Relaxed structures: Sn3O4

Biaxial strain was applied to Sn3O4 in the (100) plane. Positive strain is tensile. The atoms and the rest of the lattice relaxed, so that the only stress is the imposed one.

Sn3O4 (P21/c), -3% biaxial strain in the (100) plane, relaxed in r2SCAN+rVV10 (VASP):
{"group": "P2_1/c", "cell": {"a": 8.275, "b": 4.701, "c": 5.589, "beta": 94.36}, "sites": [["O", "4e", 0.096, 0.1852, 0.713], ["O", "4e", 0.234, 0.6747, 0.509], ["Sn", "2a", 0, 0, 0], ["Sn", "4e", 0.3297, 0.0095, 0.709]]}

Sn3O4 (P21/c), -3% biaxial strain in the (100) plane, relaxed in rev-vdW-DF2 (VASP):
{"group": "P2_1/c", "cell": {"a": 8.395, "b": 4.769, "c": 5.647, "beta": 94.55}, "sites": [["O", "4e", 0.0933, 0.1804, 0.7099], ["O", "4e", 0.2348, 0.6657, 0.5136], ["Sn", "2a", 0, 0, 0], ["Sn", "4e", 0.3263, 0.009, 0.7067]]}

Sn3O4 (P21/c), -1.5% biaxial strain in the (100) plane, relaxed in r2SCAN+rVV10 (VASP):
{"group": "P2_1/c", "cell": {"a": 8.198, "b": 4.774, "c": 5.675, "beta": 94.69}, "sites": [["O", "4e", 0.0971, 0.1938, 0.7207], ["O", "4e", 0.2327, 0.6793, 0.5049], ["Sn", "2a", 0, 0, 0], ["Sn", "4e", 0.3289, 0.0058, 0.7096]]}

Sn3O4 (P21/c), -1.5% biaxial strain in the (100) plane, relaxed in rev-vdW-DF2 (VASP):
{"group": "P2_1/c", "cell": {"a": 8.32, "b": 4.842, "c": 5.735, "beta": 94.8}, "sites": [["O", "4e", 0.0952, 0.1916, 0.7193], ["O", "4e", 0.2329, 0.6727, 0.5074], ["Sn", "2a", 0, 0, 0], ["Sn", "4e", 0.3255, 0.0057, 0.7069]]}

Sn3O4 (P21/c), +1.5% biaxial strain in the (100) plane, relaxed in r2SCAN+rVV10 (VASP):
{"group": "P2_1/c", "cell": {"a": 8.051, "b": 4.919, "c": 5.848, "beta": 94.94}, "sites": [["O", "4e", 0.0964, 0.1992, 0.7267], ["O", "4e", 0.2326, 0.6797, 0.5012], ["Sn", "2a", 0, 0, 0], ["Sn", "4e", 0.327, 0.5014, 0.2077]]}

Sn3O4 (P21/c), +1.5% biaxial strain in the (100) plane, relaxed in rev-vdW-DF2 (VASP):
{"group": "P2_1/c", "cell": {"a": 8.163, "b": 4.99, "c": 5.909, "beta": 95.1}, "sites": [["O", "4e", 0.0954, 0.199, 0.727], ["O", "4e", 0.2328, 0.6744, 0.503], ["Sn", "2a", 0, 0, 0], ["Sn", "4e", 0.3239, 0.5012, 0.2057]]}

Sn3O4 (P21/c), +3% biaxial strain in the (100) plane, relaxed in r2SCAN+rVV10 (VASP):
{"group": "P2_1/c", "cell": {"a": 7.98, "b": 4.992, "c": 5.934, "beta": 95.03}, "sites": [["O", "4e", 0.0957, 0.1995, 0.7283], ["O", "4e", 0.233, 0.6785, 0.5007], ["Sn", "2a", 0, 0, 0], ["Sn", "4e", 0.3261, 0.5049, 0.207]]}

Sn3O4 (P21/c), +3% biaxial strain in the (100) plane, relaxed in rev-vdW-DF2 (VASP):
{"group": "P2_1/c", "cell": {"a": 8.083, "b": 5.064, "c": 5.996, "beta": 95.17}, "sites": [["O", "4e", 0.0949, 0.1995, 0.7288], ["O", "4e", 0.2335, 0.6734, 0.5021], ["Sn", "2a", 0, 0, 0], ["Sn", "4e", 0.3232, 0.5047, 0.2049]]}

Sn3O4 (P21/c), +3% biaxial strain in the (100) plane, other dimensions held, relaxed in r2SCAN+rVV10 (VASP):
{"group": "P2_1/c", "cell": {"a": 8.128, "b": 4.992, "c": 5.935, "beta": 94.98}, "sites": [["O", "4e", 0.0944, 0.199, 0.7281], ["O", "4e", 0.2291, 0.6783, 0.5014], ["Sn", "2a", 0, 0, 0], ["Sn", "4e", 0.3209, 0.505, 0.2077]]}

Sn3O4 (P21/c), +3% biaxial strain in the (100) plane, other dimensions held, relaxed in rev-vdW-DF2 (VASP):
{"group": "P2_1/c", "cell": {"a": 8.244, "b": 5.064, "c": 5.997, "beta": 95.12}, "sites": [["O", "4e", 0.0935, 0.1992, 0.7287], ["O", "4e", 0.2291, 0.6735, 0.5025], ["Sn", "2a", 0, 0, 0], ["Sn", "4e", 0.3176, 0.5048, 0.2055]]}
